Relaxed structures: amorphous SiO2/HfO2 with an oxide layer of 75% Ga and 25% Sr

Each slab has the added oxide between SiO2 below and HfO2 above. Learned potentials melted, quenched and relaxed it. DFT then relaxed only its middle, for up to 12 steps.

A slab (Ga6Hf24O107Si24Sr2), relaxed in r2SCAN:
163
Lattice="10.5 0 0 0 10.5 0 0 0 29" pbc="T T F"
O 2.17 0.05 5.399
O 4.675 0.869 5.424
O 9.89 1.242 5.359
O 7.197 1.579 5.601
O 4.207 8.718 5.761
O 5.341 3.475 5.88
Si 3.661 10.243 6.029
Si 0.76 0.581 6.052
Si 5.706 1.906 6.144
O 4.379 6.017 6.138
O 2.787 3.875 6.241
Si 8.631 1.666 6.352
Si 4.265 4.461 6.593
Si 4.683 7.5 6.751
O 0.191 9.733 6.758
O 8.65 3.185 6.941
O 0.354 4.46 6.909
O 1.183 1.843 6.977
O 6.298 7.531 7.013
Si 1.56 3.396 7.188
O 8.454 5.859 7.316
Si 9.352 4.511 7.545
O 8.646 0.603 7.594
O 3.704 10.429 7.654
O 5.608 1.663 7.761
Si 7.62 7.162 7.9
O 8.622 8.437 7.897
Si 9.533 9.768 7.901
O 3.813 7.754 8.107
O 4.452 4.374 8.218
Si 4.726 0.668 8.684
O 2.054 3.38 8.734
O 9.582 4.357 9.141
O 10.498 9.626 9.201
Si 3.228 4.313 9.337
O 2.613 5.797 9.436
O 7.063 6.799 9.372
O 5.831 10.173 9.407
O 0.105 6.915 9.616
Si 3.379 7.215 9.553
O 3.951 1.34 9.896
O 2.277 8.278 10.122
Si 0.648 8.398 10.074
Si 10.103 5.517 10.34
O 7.043 1.772 10.498
O 4.668 6.853 10.459
Si 6.174 6.206 10.615
Si 6.728 0.199 10.669
Sr 9.854 2.301 10.674
O 6.315 4.605 10.695
O 1.456 1.592 10.798
O 3.423 3.645 10.8
O 8.181 9.913 10.771
Si 2.938 2.029 10.966
O 0.545 4.637 11.253
O 8.908 6.082 11.282
O 0.121 8.834 11.537
Ga 6.734 3.148 11.703
Si 9.218 9.507 11.997
O 5.894 10.427 12.044
O 6.62 6.811 12.053
O 3.347 1.745 12.519
Si 8.158 6.777 12.543
O 8.319 2.695 12.656
O 9.524 0.391 12.788
O 8.536 8.341 12.862
O 5.639 2.967 13.118
Sr 1.849 5.038 13.241
Si 4.383 2.191 13.648
Si 6.017 10.214 13.645
Si 8.606 1.457 13.68
O 8.475 5.989 13.887
O 7.33 0.535 14.147
O 5.756 8.707 14.053
O 4.788 0.71 14.376
O 3.637 3.131 14.748
O 3.539 6.249 14.716
O 0.55 6.913 14.833
O 9.435 1.968 14.945
O 1.131 3.856 15.284
Hf 5.106 7.321 15.443
O 3.145 8.718 15.407
Hf 9.191 6.751 15.576
Ga 2.174 7.192 15.565
Si 2.431 3.104 15.853
O 6.623 6.106 16.021
Ga 9.573 3.277 16.146
O 8.368 8.434 16.061
O 2.238 1.506 16.17
Hf 3.832 10.353 16.17
O 9.549 5.043 16.614
O 5.454 9.053 16.57
O 2.746 3.821 17.295
Ga 7.153 8.905 17.312
O 8.13 2.783 17.38
O 2.081 6.813 17.381
O 4.621 6.727 17.507
O 4.916 0.73 17.617
O 0.205 3.086 17.74
O 10.186 7.058 17.835
O 2.607 10.127 17.779
O 5.439 3.573 17.918
Hf 0.991 5.172 17.901
Hf 6.199 5.521 17.912
O 10.479 10.177 17.907
Hf 1.18 1.262 18.031
Hf 6.544 1.797 18.245
O 7.573 10.387 18.335
Ga 0.705 8.552 18.435
O 7.224 7.402 18.466
O 7.782 5 19.142
Hf 9.019 3.316 19.225
Hf 3.793 3.56 19.2
Hf 3.518 7.01 19.218
Hf 3.885 0.001 19.323
O 2.562 1.787 19.317
O 2.412 5.16 19.375
Hf 8.864 6.756 19.355
Ga 9.091 10.48 19.424
O 10.266 5.114 19.635
O 2.108 8.406 19.565
O 10.238 1.539 19.696
O 4.944 5.328 19.725
O 4.777 8.726 19.712
O 5.029 1.744 19.813
O 7.662 2.007 19.811
O 9.771 8.683 19.802
O 9.025 3.445 21.407
O 3.774 3.451 21.412
O 3.767 6.96 21.416
O 9.019 6.955 21.408
O 3.765 10.458 21.413
O 9.015 10.456 21.406
O 1.052 3.453 21.6
O 6.302 3.453 21.6
O 1.045 6.955 21.607
O 6.294 6.956 21.609
O 1.043 10.456 21.607
O 6.293 10.454 21.608
Hf 5.181 1.705 21.895
Hf 10.431 1.705 21.892
Hf 5.185 5.202 21.896
Hf 10.436 5.2 21.891
Hf 5.178 8.706 21.901
Hf 10.43 8.706 21.893
Hf 7.769 3.45 22.991
Hf 2.518 3.453 22.994
Hf 2.516 6.955 22.997
Hf 7.769 6.953 22.993
Hf 2.514 10.456 22.997
Hf 7.766 10.454 22.993
O 1.367 1.708 23.422
O 3.809 1.705 23.369
O 6.619 1.706 23.421
O 9.059 1.7 23.366
O 1.372 5.202 23.42
O 3.813 5.204 23.365
O 6.625 5.201 23.421
O 9.064 5.199 23.359
O 1.367 8.705 23.42
O 3.808 8.71 23.373
O 6.62 8.704 23.423
O 9.06 8.705 23.363

A slab (Ga6Hf24O107Si24Sr2), relaxed in r2SCAN:
163
Lattice="10.5 0 0 0 10.5 0 0 0 29" pbc="T T F"
O 2.688 8.373 5.441
O 8.114 7.74 5.538
O 5.634 8.903 5.481
O 8.917 5.226 5.774
O 0.233 7.231 5.763
O 9.83 2.774 5.986
O 2.514 5.866 6.111
Si 4.132 8.754 6.143
O 7.098 3.295 6.19
Si 9.237 6.753 6.201
O 1.936 1.716 6.262
Si 1.753 7.309 6.289
Si 7.04 8.724 6.285
O 4.945 4.82 6.432
O 4.581 2.198 6.451
Si 8.638 3.799 6.487
O 7.721 10.191 6.504
Si 0.407 1.832 6.813
O 3.812 10.216 6.751
O 10.269 0.332 6.858
Si 5.612 3.394 6.855
Si 3.354 1.25 6.963
Si 3.883 5.871 7.006
O 4.424 7.41 7.031
Si 8.854 0.055 7.617
O 9.16 6.843 7.824
O 6.888 8.104 7.807
O 1.863 7.658 7.908
O 8.757 3.938 8.114
O 0.353 2.418 8.351
O 3.043 1.366 8.531
O 8.46 1.379 8.467
O 5.71 3.415 8.459
O 3.432 5.638 8.561
Si 8.254 7.881 8.679
O 9.001 9.326 8.661
Si 9.342 2.672 8.945
Si 2.546 6.866 9.186
O 3.564 7.924 9.916
Si 3.035 1.525 10.103
Si 5.527 3.107 10.052
O 1.464 6.337 10.189
O 8.359 7.409 10.223
O 4.604 1.841 10.406
O 9.43 3 10.534
O 6.951 2.627 10.603
O 2.233 2.773 10.74
O 2.467 0.197 10.808
O 4.946 4.367 10.996
O 6.371 6.512 11.332
Sr 10.388 5.388 11.414
Si 3.526 8.061 11.514
Si 8.202 2.63 11.591
Si 7.649 7.443 11.701
Si 5.188 5.667 11.98
O 4.626 9.145 11.976
O 2.079 8.533 12.116
O 3.861 6.584 12.172
O 7.209 8.911 12.171
Si 1.817 10.14 12.182
O 0.26 0.043 12.307
O 8.512 1.26 12.347
Ga 3.008 3.277 12.27
O 8.064 3.864 12.603
O 1.725 4.439 12.787
O 8.644 6.728 12.76
Si 5.867 9.334 13.032
Si 9.642 0.631 13.333
O 4.319 2.819 13.301
O 2.538 0.206 13.505
O 5.569 5.362 13.546
O 6 0.331 13.562
Ga 6.91 4.144 13.971
O 5.619 8.165 14.147
O 10.184 1.881 14.261
Si 1.573 4.931 14.316
O 9.118 10.014 14.328
Ga 5.145 1.699 14.442
O 0.263 5.862 14.377
Ga 9.005 6.347 14.564
O 2.921 5.561 14.915
Hf 4.58 6.754 15.103
O 1.345 3.571 15.232
O 8.029 4.927 15.213
O 6.188 3.102 15.296
Hf 2.839 10.144 15.359
Si 0.459 2.267 15.627
O 4.29 0.831 15.749
O 3.4 8.23 15.671
O 8.593 7.654 15.773
Ga 9.705 9.147 15.786
O 0.993 8.868 15.966
O 1.38 0.984 16.106
O 5.971 6.398 16.519
O 10.213 2.672 16.993
Hf 6.932 4.417 16.969
O 8.794 9.631 17.369
Sr 1.747 4.563 17.468
O 3.331 6.364 17.488
Hf 7.325 7.853 17.54
Hf 2.014 7.965 17.534
O 3.207 9.82 17.623
O 7.622 2.57 17.67
O 6.268 9.69 17.717
O 2.864 2.498 17.829
O 8.117 5.889 17.762
O 0.528 6.715 18.046
Ga 6.988 0.866 18.105
Hf 1.815 0.809 18.205
O 5.396 4.319 18.35
O 0.947 9.368 18.651
Hf 9.356 2.739 18.983
O 5.733 7.686 18.983
O 5.442 1.102 19.072
O 0.132 4.257 19.124
Hf 4.398 6.147 19.104
Hf 4.608 9.597 19.084
O 0.162 1.155 19.239
Hf 4.252 2.759 19.159
Hf 9.546 5.926 19.177
Hf 9.628 9.776 19.191
O 8.531 7.938 19.421
O 3.19 7.924 19.549
O 8.211 0.822 19.569
O 3.1 0.817 19.729
O 8.209 4.32 19.71
O 3.187 4.488 19.678
O 9.502 2.644 21.275
O 4.251 2.652 21.273
O 4.258 6.144 21.273
O 9.506 6.147 21.272
O 4.256 9.642 21.276
O 9.505 9.644 21.275
O 1.726 2.645 21.47
O 6.976 2.646 21.469
O 1.732 6.147 21.465
O 6.981 6.147 21.472
O 1.73 9.646 21.47
O 6.98 9.645 21.466
Hf 2.842 0.896 21.759
Hf 8.094 0.896 21.759
Hf 2.845 4.397 21.757
Hf 8.093 4.396 21.758
Hf 2.849 7.897 21.759
Hf 8.098 7.896 21.76
Hf 0.257 2.644 22.859
Hf 5.506 2.646 22.856
Hf 0.263 6.146 22.854
Hf 5.511 6.146 22.859
Hf 0.261 9.643 22.858
Hf 5.513 9.644 22.857
O 4.216 0.901 23.228
O 9.465 0.896 23.232
O 4.213 4.399 23.233
O 9.466 4.399 23.229
O 4.222 7.895 23.233
O 9.472 7.897 23.232
O 1.406 0.895 23.286
O 6.656 0.894 23.282
O 1.407 4.396 23.28
O 6.655 4.394 23.283
O 1.413 7.894 23.282
O 6.663 7.897 23.284

A slab (Ga6Hf24O107Si24Sr2), relaxed in r2SCAN:
163
Lattice="10.5 0 0 0 10.5 0 0 0 29" pbc="T T F"
O 8.064 9.692 5.462
O 6.904 7.275 5.703
O 8.141 2.042 5.903
O 1.685 6.778 5.973
O 9.667 7.594 5.978
O 1.143 9.414 5.967
O 4.306 6.373 6.1
Si 8.178 8.204 6.167
O 1.596 1.596 6.281
O 2.412 4.269 6.341
Si 8.206 0.493 6.457
Si 0.683 7.931 6.501
Si 2.838 5.842 6.627
O 10.346 3.455 6.656
Si 0.858 0.258 6.849
Si 5.647 7.048 6.756
Si 1.409 3.101 6.914
O 9.749 0.4 6.971
Si 8.802 3.103 6.98
O 8.108 4.556 7.155
O 5.395 8.51 7.485
O 6.993 0.261 7.552
O 7.948 8.412 7.788
O 6.148 6.028 7.904
O 0.767 7.976 8.131
O 2.857 6.079 8.221
Si 6.639 9.309 8.22
O 8.52 2.298 8.376
O 1.36 10.481 8.372
O 1.627 2.932 8.501
Si 7.375 5.182 8.472
O 3.905 1.396 9.072
Si 0.899 9.18 9.222
O 6.852 3.969 9.406
Si 2.866 2.596 9.514
O 3.761 3.949 9.542
O 8.31 6.003 9.522
Si 7.561 2.553 9.64
O 5.853 9.756 9.562
Si 3.062 5.42 9.702
Si 5.09 0.667 9.97
O 6.35 1.644 10.127
O 10.018 9.368 10.055
O 2.099 8.934 10.3
O 1.702 5.227 10.535
O 4.061 6.294 10.635
O 8.695 2.369 10.757
O 2.171 2.373 10.977
Si 8.072 6.194 11.127
O 4.346 0.452 11.367
O 6.501 6.207 11.472
O 8.618 7.665 11.47
Si 9.381 9.076 11.516
Ga 3.297 9.413 11.554
Si 5.058 6.834 11.766
O 8.376 10.35 11.827
Si 9.003 1.33 11.935
O 4.912 8.429 11.869
O 0.102 1.128 11.977
O 8.728 4.96 11.976
Si 1.263 2.194 12.293
Ga 1.716 5.165 12.341
O 0.338 3.638 12.684
O 1.327 6.83 12.804
O 10.421 9.02 12.754
Si 9.172 3.844 13.061
O 8.547 2.317 13.16
O 4.668 6.556 13.359
O 3.121 9.564 13.364
O 2.87 4.339 13.483
O 2.112 1.828 13.575
Sr 4.662 1.449 13.659
Si 0.287 7.71 13.654
O 5.713 3.601 13.938
Ga 4.515 8.524 14.01
O 9.431 6.972 14.102
Ga 4.508 4.921 14.238
O 5.833 9.821 14.482
O 8.774 4.28 14.573
O 1.076 8.131 15.014
O 0.904 5.216 15.206
Hf 1.822 3.23 15.349
Sr 1.894 10.398 15.293
O 0.262 1.907 15.439
Ga 9.638 5.728 15.392
O 6.414 5.511 15.484
Hf 6.885 3.498 15.63
O 3.813 8.1 15.669
O 7.102 8.09 15.823
Si 6.845 9.702 15.753
O 8.258 10.488 15.833
O 6.031 1.741 15.867
O 3.361 2.029 15.892
O 3.599 4.997 15.909
Hf 2.145 6.702 15.961
Si 6.95 6.645 16.488
Hf 9.538 1.164 16.816
O 8.534 6.195 16.852
O 8.373 2.951 16.967
O 1.285 3.504 17.23
O 6.067 9.961 17.23
Hf 4.673 1.438 17.412
O 0.476 10.36 17.365
O 0.734 6.741 17.472
O 5.845 3.735 17.591
Ga 4.511 5.162 17.632
O 3.331 6.823 17.62
O 3.392 10.288 17.569
O 5.829 6.661 17.679
Hf 4.463 8.522 17.891
O 8.533 1.121 18.706
O 3.461 2.209 18.728
Hf 7.489 2.999 18.838
Hf 9.329 6.507 18.826
O 8.357 8.293 18.85
Hf 1.918 3.29 19.036
Hf 1.639 10.138 18.962
O 3.28 4.931 19.077
Hf 1.979 6.746 19.121
Hf 7.304 9.957 19.088
O 6.034 1.464 19.235
O 8.249 4.864 19.163
O 3.017 8.547 19.298
O 0.855 1.5 19.514
O 0.503 5.234 19.543
O 0.533 8.39 19.531
O 5.671 8.799 19.493
O 1.78 3.26 21.142
O 1.784 6.756 21.142
O 7.035 6.75 21.147
O 1.78 10.254 21.141
O 7.029 10.26 21.149
O 7.035 3.257 21.15
O 4.505 3.256 21.335
O 9.756 3.26 21.346
O 4.508 6.756 21.344
O 9.756 6.76 21.339
O 4.504 10.259 21.344
O 9.749 10.256 21.334
Hf 0.365 1.506 21.622
Hf 5.62 1.508 21.633
Hf 0.371 5.011 21.627
Hf 5.622 5.005 21.63
Hf 0.369 8.51 21.624
Hf 5.618 8.508 21.63
Hf 3.032 3.256 22.726
Hf 8.283 3.257 22.737
Hf 3.032 6.755 22.73
Hf 8.285 6.757 22.732
Hf 3.029 10.256 22.729
Hf 8.283 10.256 22.731
O 1.733 1.506 23.095
O 6.986 1.511 23.109
O 1.734 5.012 23.105
O 4.176 5.002 23.149
O 6.986 5.006 23.108
O 1.736 8.508 23.099
O 6.989 8.506 23.1
O 4.174 1.511 23.154
O 9.428 1.502 23.15
O 9.43 5.012 23.155
O 4.178 8.506 23.154
O 9.431 8.509 23.152

A slab (Ga6Hf24O107Si24Sr2), relaxed in r2SCAN:
163
Lattice="10.5 0 0 0 10.5 0 0 0 29" pbc="T T F"
O 3.106 8.949 5.297
O 0.48 10.253 5.326
O 5.95 8.423 5.448
O 4.925 0.256 5.778
O 8.492 9.428 5.885
O 8.967 1.576 6.026
Si 4.584 9.181 5.975
Si 1.683 9.349 6.02
O 7.892 6.78 6.123
Si 9.61 0.079 6.205
Si 7.364 8.308 6.292
O 0.907 7.991 6.413
O 6.48 2.259 6.541
O 8.209 4.13 6.717
O 10.202 5.732 6.836
Si 8.014 2.541 6.949
Si 5.309 1.259 6.982
Si 8.597 5.654 7.067
O 2.145 10.183 7.332
O 3.987 2.076 7.35
Si 0.682 6.831 7.492
O 4.511 8.769 7.569
O 10.131 0.107 7.762
O 2.105 6.207 7.864
O 7.072 8.589 7.876
O 5.833 0.377 8.245
Si 1.116 0.447 8.325
O 1.533 2.036 8.31
O 8.243 2.182 8.52
Si 3.064 2.583 8.548
Si 5.747 9.278 8.514
O 3.358 4.165 8.616
O 8.265 6.064 8.617
O 0.012 7.313 8.896
Si 2.675 5.5 9.183
O 1.256 10.281 9.802
O 3.595 1.917 9.935
O 3.57 6.551 9.999
Si 8.428 2.703 10.065
O 1.42 5.034 10.137
Si 8.034 5.65 10.133
O 5.736 8.945 10.084
O 10.005 3.143 10.287
O 7.61 4.116 10.29
Si 10.173 7.461 10.443
O 6.942 6.634 10.747
O 9.46 6.038 10.842
O 9.164 8.619 11.033
Si 0.648 3.994 11.09
O 1.044 7.882 11.149
O 8.034 1.668 11.21
O 3.178 8.927 11.219
Si 1.638 9.462 11.187
Si 6.174 7.926 11.269
Si 3.275 2.437 11.446
Si 3.408 7.326 11.447
O 1.674 2.771 11.496
O 4.118 3.762 11.731
O 4.925 7.362 12.071
O 3.649 1.217 12.442
O 7.016 8.812 12.358
O 1.166 10.247 12.446
O 0.069 4.394 12.543
O 2.739 6.333 12.521
Sr 6.197 0.987 12.625
Sr 10.262 1.518 12.609
Si 8.63 8.546 12.588
Ga 3.993 5.083 12.992
O 9.025 7.196 13.312
O 9.009 9.829 13.523
Ga 9.866 5.642 13.644
O 5.574 4.881 13.922
Ga 3.163 1.132 14.254
O 8.249 1.469 14.484
O 1.533 1.92 14.603
O 4.833 1.986 14.636
O 3.081 4.446 14.552
O 8.732 4.646 14.792
Si 8.739 10.45 15.018
O 0.442 5.919 15.172
O 3.457 10.182 15.311
Ga 8.165 3.013 15.446
Hf 4.947 3.761 15.354
O 3.35 7.251 15.576
O 10.157 0.024 15.835
O 7.555 9.765 15.827
Hf 2.333 5.636 15.935
Ga 0.569 1.686 16.09
Ga 9.797 4.948 16.36
O 9.692 2.912 16.515
O 6.757 3.674 16.451
Hf 3.668 8.835 16.609
O 3.726 4.324 16.94
O 0.867 4.711 17.353
O 1.414 1.119 17.642
O 5.446 8.642 17.644
O 9.146 8.443 17.695
O 5.995 0.857 17.79
O 8.743 5.639 17.774
O 1.993 8.846 17.77
Hf 7.202 9.77 17.804
O 5.362 5.948 18.043
O 2.741 6.223 18.024
O 8.971 0.499 18.076
Hf 0.153 9.743 18.08
Hf 6.949 4.688 18.276
Si 3.927 4.934 18.516
Si 0.971 4.447 18.933
O 5.088 3.707 18.957
O 2.505 3.837 19.133
O 7.55 3.054 19.233
Hf 8.992 7.192 19.277
Hf 2.012 1.788 19.438
Hf 5.692 1.821 19.428
O 0.172 3.119 19.432
O 7.321 8.386 19.44
Hf 9.035 1.791 19.531
Hf 5.49 7.435 19.472
Hf 2.181 7.481 19.503
O 0.259 8.311 19.605
O 3.809 1.026 19.816
O 0.51 5.732 19.826
O 3.833 8.463 19.812
O 0.391 0.533 19.918
O 7.323 5.883 19.927
O 7.331 0.618 20.029
O 3.91 5.825 20.014
O 2.092 1.788 21.599
O 5.593 1.788 21.603
O 9.093 1.789 21.603
O 2.094 7.04 21.608
O 5.593 7.036 21.606
O 9.096 7.04 21.605
O 2.096 4.513 21.798
O 5.595 4.509 21.799
O 9.096 4.513 21.803
O 2.096 9.761 21.801
O 5.596 9.759 21.797
O 9.095 9.761 21.799
Hf 0.344 0.376 22.084
Hf 3.847 0.374 22.083
Hf 7.346 0.376 22.086
Hf 0.346 5.628 22.09
Hf 3.846 5.627 22.088
Hf 7.346 5.625 22.088
Hf 2.095 3.038 23.185
Hf 5.595 3.037 23.189
Hf 9.095 3.038 23.189
Hf 2.094 8.29 23.193
Hf 5.595 8.289 23.189
Hf 9.095 8.289 23.19
O 0.345 1.743 23.556
O 3.845 1.742 23.554
O 7.346 1.742 23.56
O 0.348 4.183 23.613
O 3.845 4.184 23.613
O 7.344 4.183 23.615
O 0.344 6.994 23.564
O 3.847 6.993 23.561
O 7.346 6.993 23.559
O 0.344 9.437 23.613
O 3.846 9.435 23.614
O 7.343 9.434 23.614

A slab (Ga6Hf24O107Si24Sr2), relaxed in r2SCAN:
163
Lattice="10.5 0 0 0 10.5 0 0 0 29" pbc="T T F"
O 5.563 3.87 5.352
O 8.309 4.967 5.366
O 2.836 3.386 5.586
O 0.028 6.51 5.626
O 0.514 9.245 5.742
O 0.252 3.848 5.85
O 1.137 1.319 6.044
Si 7.028 4.199 6.054
Si 9.777 5.136 6.088
O 6.629 0.207 6.247
Si 4.324 3.213 6.228
O 9.182 0.542 6.265
O 7.637 2.713 6.262
Si 1.472 2.885 6.323
O 4.456 1.588 6.357
O 4.326 9.26 6.406
Si 0.607 7.782 6.456
Si 0.201 0.11 6.577
Si 5.103 0.162 6.798
Si 7.81 1.194 6.762
O 2.194 7.564 6.774
O 6.644 5.121 7.349
Si 3.623 8.075 7.345
O 4.559 6.758 7.558
O 4.365 4.037 7.651
O 9.522 5.233 7.675
O 10.154 7.907 7.779
O 1.792 2.909 7.914
Si 5.218 5.362 8.117
O 0.399 10.289 8.198
O 5.194 0.178 8.406
O 7.838 1.337 8.364
O 3.38 8.829 8.77
Si 10.381 8.952 9.011
Si 9.44 4.723 9.187
O 8.122 3.81 9.386
Si 1.687 3.389 9.491
Si 4.62 9.602 9.456
O 0.135 3.754 9.629
Si 7.908 2.236 9.7
O 5.534 5.632 9.682
O 2.55 4.724 9.837
O 5.586 8.354 9.852
O 9.021 9.234 9.865
O 9.55 6.021 10.128
O 0.787 8.116 10.087
O 9.188 1.635 10.504
Si 5.17 6.946 10.581
O 4.208 0.046 10.659
O 6.662 2.166 10.741
O 2.011 2.372 10.755
O 3.568 6.923 10.81
Si 0.071 6.935 10.988
Si 2.748 5.588 11.231
Si 8.802 9.038 11.476
O 1.236 6.078 11.718
O 7.244 9.252 11.802
Si 9.395 1.267 12.039
O 5.934 7.005 12.009
O 9.534 7.681 12.007
Si 4.241 0.168 12.248
Si 1.849 1.982 12.346
O 3.585 4.799 12.324
O 9.61 10.194 12.271
Si 6.564 2.218 12.375
O 2.727 0.626 12.604
O 0.235 1.894 12.664
Si 6.153 8.458 12.734
O 5.348 1.225 12.769
O 4.707 9.226 12.817
O 8.082 1.716 12.916
O 6.289 3.612 13.089
O 2.251 2.953 13.581
Ga 3.469 4.307 14.086
O 6.773 8.375 14.184
O 8.454 5.514 14.395
Ga 7.061 4.297 14.588
O 2.866 5.802 14.955
O 5.828 5.774 14.979
Ga 7.386 6.889 14.981
O 1.546 0.561 15.155
Sr 9.455 1.401 15.373
Sr 0.211 5.827 15.414
Ga 2.131 2.258 15.534
O 3.775 3.186 15.655
Ga 4.306 6.643 15.686
Ga 2.181 9.463 15.687
O 7.597 3.055 15.803
O 0.583 3.259 15.899
O 0.707 8.369 15.934
O 3.695 8.445 15.944
O 8.109 7.554 16.465
O 4.954 6.804 17.43
O 5.746 1.861 17.608
O 2.255 2.01 17.559
O 9.316 2.094 17.704
O 5.764 4.389 17.718
O 9.344 4.673 17.671
O 2.321 9.868 17.672
O 9.238 9.957 17.651
Hf 7.427 3.144 17.82
Hf 4.082 3.167 17.823
O 2.299 4.535 17.795
Hf 0.472 8.731 17.894
O 5.816 9.446 17.94
Hf 0.517 3.35 17.975
Hf 3.918 8.444 18.147
Hf 7.689 8.554 18.062
O 1.978 7.388 18.285
O 9.677 7.512 18.702
Hf 5.77 0.592 19.226
Hf 5.651 5.798 19.192
O 7.291 6.97 19.228
Hf 2.276 0.742 19.252
Hf 9.275 0.754 19.288
Hf 9.067 5.747 19.317
Hf 2.412 5.778 19.341
O 4.019 1.809 19.402
O 7.486 1.777 19.406
O 0.57 1.932 19.501
O 4.036 4.461 19.684
O 7.474 4.47 19.686
O 0.497 4.802 19.701
O 4.075 7.056 19.689
O 3.95 9.814 19.727
O 0.546 9.862 19.681
O 7.628 9.815 19.771
O 2.258 0.454 21.394
O 5.763 0.451 21.394
O 9.261 0.455 21.395
O 2.267 5.704 21.408
O 5.766 5.703 21.408
O 9.268 5.709 21.414
O 2.262 3.177 21.599
O 5.765 3.176 21.596
O 9.264 3.181 21.602
O 2.266 8.424 21.591
O 5.764 8.422 21.592
O 9.265 8.427 21.6
Hf 0.515 4.295 21.895
Hf 4.014 4.292 21.888
Hf 7.514 4.295 21.893
Hf 0.516 9.543 21.876
Hf 4.015 9.541 21.874
Hf 7.513 9.54 21.878
Hf 2.261 1.702 22.982
Hf 5.762 1.702 22.981
Hf 9.261 1.702 22.984
Hf 2.268 6.958 22.989
Hf 5.765 6.956 22.99
Hf 9.267 6.959 22.996
O 4.013 0.409 23.346
O 0.51 0.408 23.351
O 7.511 0.408 23.351
O 0.512 2.849 23.417
O 7.511 2.85 23.415
O 4.012 2.85 23.412
O 0.522 5.662 23.371
O 4.018 5.661 23.363
O 7.515 5.661 23.368
O 0.519 8.105 23.41
O 4.016 8.106 23.41
O 7.513 8.104 23.412

A slab (Ga6Hf24O107Si24Sr2), relaxed in r2SCAN:
163
Lattice="10.5 0 0 0 10.5 0 0 0 29" pbc="T T F"
O 8.124 0.929 5.42
O 9.106 3.44 5.62
O 7.974 6.078 5.564
O 7.489 8.835 5.637
O 5.513 0.102 5.733
O 0.269 1.223 5.692
Si 9.298 1.867 6.058
Si 7.098 10.354 6.082
O 2.879 0.58 6.232
O 4.642 2.486 6.325
Si 8.251 4.642 6.342
Si 7.268 7.373 6.317
O 5.643 7.14 6.357
O 6.774 4.021 6.542
O 1.047 9.253 6.497
Si 1.318 0.357 6.612
Si 4.408 0.924 6.616
O 4.247 4.987 6.579
O 2.831 7.26 6.676
Si 5.257 3.793 7.011
Si 4.265 6.544 6.999
Si 1.547 7.996 7.403
O 7.22 0.104 7.693
O 9.171 1.807 7.678
O 9.016 5.047 7.732
O 0.276 7.023 7.685
O 8.074 7.434 7.751
O 1.049 0.831 8.149
O 4.71 0.629 8.206
Si 9.333 6.546 8.305
O 5.75 8.758 8.51
O 5.366 3.629 8.624
O 4.401 6.579 8.621
Si 6.03 10.327 8.747
Si 10.263 1.562 8.83
O 2.059 8.61 8.81
O 2.837 3.448 9.183
O 0.203 3.044 9.345
Si 5.121 7.69 9.523
Si 4.324 3.354 9.849
O 9.326 6.594 9.925
O 9.745 0.675 10.072
Si 1.515 3.577 10.104
O 6.415 0.087 10.273
Si 2.55 8.877 10.313
O 1.391 5.123 10.548
O 6.229 7.105 10.529
O 4.122 8.534 10.466
O 4.184 1.917 10.671
O 2.382 10.414 10.784
O 4.692 4.502 10.899
O 1.874 7.75 11.236
O 9.866 8.797 11.158
O 1.769 2.564 11.362
Si 9.462 7.256 11.408
Si 2.854 1.336 11.459
Si 9.723 10.382 11.49
Si 1.573 6.233 11.728
Si 6.695 10.446 11.849
O 8.25 0.021 12.144
Si 6.501 7.408 12.089
O 0.049 6.43 12.302
O 8.088 7.151 12.296
O 6.125 8.997 12.456
O 0.257 0.445 12.566
O 6.052 1.226 12.568
Ga 4.378 5.057 12.55
O 2.731 5.776 12.734
O 3.077 1.117 13.044
O 5.667 6.369 13.029
O 4.704 3.471 13.607
Si 5.773 2.187 13.819
Ga 0.066 0.403 14.367
O 7.101 2.934 14.357
Hf 3.124 2.314 14.693
Sr 4.059 9.219 14.672
O 9.924 9.139 14.767
O 4.958 1.328 14.896
O 9.369 3.919 14.851
O 9.047 1.22 15.028
O 2.438 4.241 14.988
Sr 7.028 5.483 15.024
O 1.087 2.029 15.294
Si 8.433 2.643 15.306
O 2.232 7.321 15.321
O 1.713 10.252 15.27
Ga 0.587 3.803 15.43
O 7.199 7.709 15.709
Ga 0.967 8.529 15.779
O 4.817 6.339 16.071
Ga 8.607 8.832 16.072
Hf 2.885 5.755 16.328
O 3.301 1.934 16.679
O 7.936 2.998 16.821
O 0.73 4.926 16.831
O 10.12 8.069 17.032
O 4.738 9.138 16.978
Ga 5.826 7.627 17.063
O 7.893 10.136 17.102
Hf 1.697 0.741 17.198
O 1.986 9.139 17.467
O 3.948 4.273 17.637
O 0.807 2.519 18.219
O 2.201 6.179 18.348
O 6.001 1.651 18.422
O 7.436 5.185 18.438
O 7.155 7.929 18.41
O 0.242 0.052 18.532
Hf 4.198 2.382 18.48
Hf 7.426 3.152 18.718
O 3.117 0.691 18.776
Hf 0.646 4.774 18.791
O 4.639 7.156 18.801
Hf 0.404 8.468 18.845
Hf 3.835 9.16 18.783
Hf 7.382 10.107 18.93
O 9.985 6.492 19.181
O 8.455 1.392 19.291
Hf 3.91 5.417 19.297
Hf 8.024 6.629 19.537
Hf 10.353 1.621 19.672
O 9.398 3.696 19.705
O 5.453 3.861 19.716
O 2.289 4.019 19.804
O 9.052 8.984 19.772
O 5.589 9.545 19.753
O 2.145 8.719 19.87
O 0.409 0.061 21.401
O 3.909 0.068 21.397
O 7.409 0.068 21.399
O 0.413 5.311 21.405
O 3.91 5.319 21.402
O 7.409 5.32 21.405
O 0.411 2.785 21.595
O 3.91 2.793 21.598
O 7.413 2.794 21.593
O 0.41 8.035 21.586
O 3.911 8.041 21.6
O 7.409 8.042 21.598
Hf 2.16 3.906 21.887
Hf 5.661 3.91 21.883
Hf 9.164 3.908 21.886
Hf 2.159 9.155 21.879
Hf 5.659 9.158 21.885
Hf 9.161 9.157 21.88
Hf 0.409 1.317 22.986
Hf 3.909 1.32 22.983
Hf 7.41 1.324 22.982
Hf 0.41 6.572 22.984
Hf 3.909 6.57 22.989
Hf 7.409 6.574 22.989
O 2.158 0.025 23.351
O 5.657 0.03 23.354
O 9.159 0.027 23.353
O 2.158 2.467 23.415
O 5.662 2.47 23.407
O 9.16 2.469 23.412
O 2.163 5.278 23.359
O 5.658 5.279 23.357
O 9.16 5.279 23.358
O 2.155 7.72 23.41
O 5.66 7.721 23.417
O 9.164 7.722 23.409
